Relaxed structures: F-43m InAs(110) on Ia-3d Y3Al5O12(110)

4 cells of InAs(110) on 1 of Y3Al5O12(110), with [1-11] along [1-1-1]; the film is strained by −1.6% and −1.6% in the plane and +1.4% along its normal. The learned potential PET-MAD placed the film on the substrate, for up to three pairs of terminations. DFT then relaxed up to 6 Å on each side of the interface, with the rest of the substrate held and the rest of the film rigid, and the same atoms of each slab alone.

The interface (50 Al, 44 As, 44 In, 120 O and 30 Y atoms), relaxed in r2SCAN+rVV10:
288
Lattice="10.3752 0 0 -3.4584 9.7819 0 0 0 60.48" pbc="T T F"
O 2.892 2.296 7.845
O 6.025 1.923 7.944
Y 6.268 4.743 8.199
Al 4.393 2.214 8.612
O -0.396 4.885 8.554
O 2.365 5.058 8.622
Y 1.126 3.179 8.713
O 9.148 1.067 8.84
Al 7.525 1.707 8.933
Y 0.945 6.583 9.039
O 2.607 8.514 8.952
O 4.731 6.338 9.181
Al 4.174 7.964 9.247
O 7.456 6.003 9.292
O 7.617 3.453 9.383
O 4.798 3.785 9.373
O 1.243 1.221 9.927
O 0.262 8.615 9.917
Al -1.569 4.86 9.977
Al 10.16 0.236 10.132
Al 3.474 4.933 10.052
Al 1.756 9.605 10.171
O 5.304 8.722 10.302
O 6.725 1.007 10.394
O 4.188 1.4 10.401
O 2.338 3.563 10.739
O -0.522 6.25 10.802
O -0.543 3.616 10.931
O 2.372 6.262 10.908
Al 2.487 1.818 10.963
Y 6.206 6.728 11.037
O -2.572 8.49 10.995
Al -0.863 7.964 11.067
Y 6.189 3.144 11.198
O 4.669 4.9 11.611
O 7.504 4.935 11.639
O 9.819 0.797 11.846
O 2.14 9.021 11.862
Y 0.882 4.869 12.149
Al 9.49 2.49 12.207
Y 7.756 0.021 12.281
Al 2.604 7.348 12.256
O 2.281 1.379 12.69
O 7.802 2.295 12.678
O 4.287 7.559 12.661
O -0.493 8.421 12.78
Al 4.314 4.298 13.226
Y -2.606 9.163 13.21
Y 4.281 0.581 13.289
O 5.27 2.787 13.258
Al 7.79 5.514 13.262
O 6.797 6.979 13.288
O 0.138 3.12 13.487
O 1.591 6.662 13.487
O 2.621 3.998 13.63
O -0.892 5.784 13.63
O 6.45 0.593 14.151
O 5.654 9.189 14.151
Al 1.729 2.446 14.319
Al 6.917 2.446 14.319
Al 0 7.336 14.319
Al 5.188 7.336 14.319
O 7.383 4.298 14.487
O 4.721 5.483 14.487
O 0.837 0.893 15.008
O 0.892 8.889 15.008
O 3.321 1.771 15.151
O -1.592 8.011 15.151
O 8.508 2.062 15.319
O 3.596 7.72 15.319
Al 9.511 0.611 15.378
Y -0.865 4.28 15.378
Y 2.594 5.502 15.378
Al 2.594 9.171 15.378
O 1.263 3.517 15.839
O 0.467 6.264 15.839
O 6.025 2.625 16.007
O 6.08 7.157 16.007
Y 2.594 0 16.437
Al 4.323 2.446 16.437
Y 6.052 4.891 16.437
Al -2.594 7.336 16.437
O 3.925 4.11 16.866
O 8.18 5.672 16.866
O 9.209 0.083 17.034
O 2.895 9.699 17.034
Y 7.781 1.834 17.495
Al 0.865 3.057 17.495
Al 0.865 6.725 17.495
Y 4.323 7.948 17.495
O -0.837 3.518 17.555
O 2.567 6.264 17.555
O 4.021 1.276 17.722
O -2.292 8.506 17.722
O 1.166 1.358 17.865
O 0.563 8.424 17.865
O 7.054 3.833 18.386
O 5.05 5.949 18.386
Al 0 0 18.554
Al 5.188 0 18.554
Al -1.729 4.891 18.554
Al 3.458 4.891 18.554
O 1.867 3.833 18.722
O -0.138 5.949 18.722
O 6.354 1.358 19.243
O 5.751 8.424 19.243
O 9.209 1.276 19.386
O 2.895 8.506 19.386
Y 2.594 1.834 19.613
Al 6.052 3.057 19.613
O 4.35 3.518 19.554
O 7.754 6.264 19.554
Al 6.052 6.725 19.613
Y -0.865 7.948 19.613
O 4.021 0.083 20.075
O -2.292 9.699 20.075
O -1.263 4.11 20.243
O 2.992 5.672 20.243
Y 7.781 0 20.672
Al -0.865 2.446 20.672
Y 0.865 4.891 20.672
Al 2.594 7.336 20.672
O 0.837 2.625 21.101
O 0.892 7.157 21.101
O 6.45 3.517 21.269
O 5.654 6.264 21.269
Al 4.323 0.611 21.731
Y 4.323 4.28 21.731
Y 7.781 5.502 21.731
Al -2.594 9.171 21.731
O 3.321 2.062 21.79
O -1.592 7.72 21.79
O 8.508 1.771 21.958
O 3.596 8.011 21.958
O 6.025 0.893 22.101
O 6.08 8.889 22.101
O 2.196 4.298 22.622
O -0.467 5.483 22.622
Al 1.729 2.446 22.79
Al 6.917 2.446 22.79
Al 0 7.336 22.79
Al 5.188 7.336 22.79
O 1.263 0.593 22.958
O 0.467 9.189 22.958
O 7.825 4.001 23.475
O 4.283 5.792 23.472
O 5.321 3.137 23.582
O 6.778 6.676 23.599
O 0.133 2.805 23.826
Y 2.6 9.125 23.825
Y 9.515 0.616 23.866
Al -0.838 4.283 23.862
Al 2.577 5.512 23.863
O 1.596 6.974 23.852
O 7.391 1.361 24.287
O 4.719 8.407 24.353
O 2.605 2.261 24.471
O -0.905 7.562 24.457
Y 2.572 0.002 24.829
Al 4.298 2.488 24.849
Y 6.057 4.899 24.877
Al -2.585 7.342 24.87
O 4.705 0.802 25.207
O -2.973 8.988 25.404
O -0.507 4.875 25.476
O 2.338 4.965 25.525
Al 7.785 1.851 25.923
Al 4.332 7.94 26.022
O 9.455 1.295 26.084
Y 0.913 3.094 26.072
O 4.651 3.628 26.134
O 2.624 8.447 26.114
O 7.504 6.171 26.152
Y 1.006 6.648 26.231
O 7.411 3.519 26.259
O 4.714 6.256 26.33
Al 5.125 0.122 26.808
O 0.172 8.787 26.917
O 1.613 1.006 26.998
Al -1.689 4.901 26.985
Al 0.029 0.02 27.123
O 6.759 0.992 27.095
Al 3.47 4.871 27.075
O 5.297 8.707 27.318
O 2.475 3.41 27.648
O -0.61 3.579 27.614
O -0.691 6.356 27.668
Al -1.084 7.991 27.793
O 4.447 1.316 27.98
Y 5.925 3.119 28.001
O 2.422 6.14 27.95
Y 6.237 6.62 28.026
Al 2.773 1.782 28.11
O -2.661 8.446 28.147
O 7.461 4.853 28.452
O 4.645 4.849 28.571
Y 7.748 0.159 28.872
O 9.805 0.993 28.902
Al 9.217 2.692 28.938
O 7.542 2.29 29.358
In 3.23 5.92 29.903
As 2.67 1.386 30.59
As 2.552 8.494 30.577
As -0.275 4.128 30.697
In 7.49 4.581 30.664
As 5.792 6.557 30.882
In 0.192 1.48 31.133
In 0.106 8.837 31.182
As 6.233 2.715 32.533
As 2.733 5.165 32.599
In 6.78 0.137 32.748
In 3.627 2.731 32.764
As 9.408 0.172 32.998
As -0.921 7.371 33.003
In 6.825 7.513 32.992
In 0.204 4.966 33.11
As 2.692 1.456 34.928
In 6.846 3.698 34.901
In 3.486 6.243 34.933
As 2.629 8.729 34.999
In 0.074 1.409 35.075
As -0.91 3.803 35.119
As 6.082 6.201 35.105
In 0.021 8.746 35.057
In 6.945 0.146 37.191
As 9.557 0.173 37.192
In 3.486 2.591 37.191
As 6.099 2.618 37.192
In 0.028 5.037 37.191
As 2.64 5.064 37.192
As -0.818 7.509 37.192
In 6.945 7.483 37.191
In 0.028 1.369 39.373
As 2.64 1.396 39.374
As -0.818 3.841 39.374
In 6.945 3.814 39.373
In 3.486 6.26 39.373
As 6.099 6.287 39.374
In 0.028 8.705 39.373
As 2.64 8.732 39.374
In 6.945 0.146 41.555
As 9.557 0.173 41.556
In 3.486 2.591 41.555
As 6.099 2.618 41.556
In 0.028 5.037 41.555
As 2.64 5.064 41.556
As -0.818 7.509 41.556
In 6.945 7.483 41.555
In 0.028 1.369 43.737
As 2.64 1.396 43.738
As -0.818 3.841 43.738
In 6.945 3.814 43.737
In 3.486 6.26 43.737
As 6.099 6.287 43.738
In 0.028 8.705 43.737
As 2.64 8.732 43.738
In 6.945 0.146 45.919
As 9.557 0.173 45.92
In 3.486 2.591 45.919
As 6.099 2.618 45.92
In 0.028 5.037 45.919
As 2.64 5.064 45.92
As -0.818 7.509 45.92
In 6.945 7.483 45.919
In 0.044 1.392 48.062
As 2.662 1.425 48.128
In 6.961 3.838 48.062
As -0.797 3.871 48.128
In 3.503 6.283 48.062
As 6.12 6.316 48.128
In 0.044 8.729 48.062
As 2.662 8.762 48.128
As 9.557 0.173 50.242
As 6.099 2.618 50.242
As 2.64 5.064 50.242
As -0.818 7.509 50.242
In 6.943 0.145 50.368
In 3.484 2.59 50.368
In 0.026 5.036 50.368
In 6.943 7.481 50.368
In 0.284 1.743 51.983
In 7.201 4.188 51.983
In 3.742 6.634 51.983
In 0.284 9.079 51.983
As 2.769 1.587 52.726
As -0.69 4.032 52.726
As 6.227 6.478 52.726
As 2.769 8.924 52.726

The strained slab of F-43m InAs(110) alone (44 As and 44 In atoms), relaxed in r2SCAN+rVV10:
88
Lattice="10.3752 0 0 -3.4584 9.7819 0 0 0 35.84" pbc="T T F"
As 2.811 1.646 6.744
As -0.647 4.092 6.744
As 6.27 6.537 6.744
As 2.812 8.983 6.744
In 0.331 1.807 7.492
In 7.248 4.253 7.491
In 3.79 6.699 7.491
In 0.331 9.144 7.491
In 6.983 0.206 9.093
In 3.525 2.651 9.093
In 0.067 5.097 9.093
In 6.984 7.542 9.093
As 9.6 0.239 9.24
As 6.142 2.684 9.24
As 2.684 5.13 9.24
As -0.774 7.575 9.24
As 2.707 1.494 11.345
As -0.751 3.94 11.345
As 6.166 6.385 11.345
As 2.707 8.831 11.345
In 0.09 1.461 11.412
In 7.007 3.906 11.412
In 3.549 6.352 11.411
In 0.09 8.797 11.412
In 6.991 0.214 13.555
As 9.603 0.241 13.556
In 3.532 2.66 13.555
As 6.145 2.687 13.556
In 0.074 5.105 13.555
As 2.686 5.132 13.556
As -0.772 7.578 13.556
In 6.991 7.551 13.555
In 0.074 1.437 15.737
As 2.686 1.464 15.738
As -0.772 3.909 15.738
In 6.991 3.882 15.737
In 3.532 6.328 15.737
As 6.145 6.355 15.738
In 0.074 8.773 15.737
As 2.686 8.8 15.738
In 6.991 0.214 17.919
As 9.603 0.241 17.92
In 3.532 2.66 17.919
As 6.145 2.687 17.92
In 0.074 5.105 17.919
As 2.686 5.132 17.92
As -0.772 7.578 17.92
In 6.991 7.551 17.919
In 0.074 1.437 20.101
As 2.686 1.464 20.102
As -0.772 3.909 20.102
In 6.991 3.882 20.101
In 3.532 6.328 20.101
As 6.145 6.355 20.102
In 0.074 8.773 20.101
As 2.686 8.8 20.102
In 6.991 0.214 22.283
As 9.603 0.241 22.284
In 3.532 2.66 22.283
As 6.145 2.687 22.284
In 0.074 5.105 22.283
As 2.686 5.132 22.284
As -0.772 7.578 22.284
In 6.991 7.551 22.283
In 0.091 1.46 24.425
In 7.007 3.906 24.425
In 3.549 6.351 24.425
In 0.091 8.797 24.425
As 2.708 1.494 24.491
As -0.751 3.939 24.491
As 6.166 6.384 24.491
As 2.708 8.83 24.491
As 9.603 0.241 26.606
As 6.145 2.687 26.606
As 2.686 5.132 26.606
As -0.772 7.578 26.606
In 6.989 0.213 26.732
In 3.53 2.658 26.732
In 0.072 5.104 26.732
In 6.989 7.549 26.732
In 0.33 1.811 28.346
In 7.247 4.256 28.346
In 3.788 6.702 28.346
In 0.33 9.147 28.346
As 2.815 1.655 29.089
As -0.644 4.101 29.089
As 6.273 6.546 29.089
As 2.815 8.992 29.089
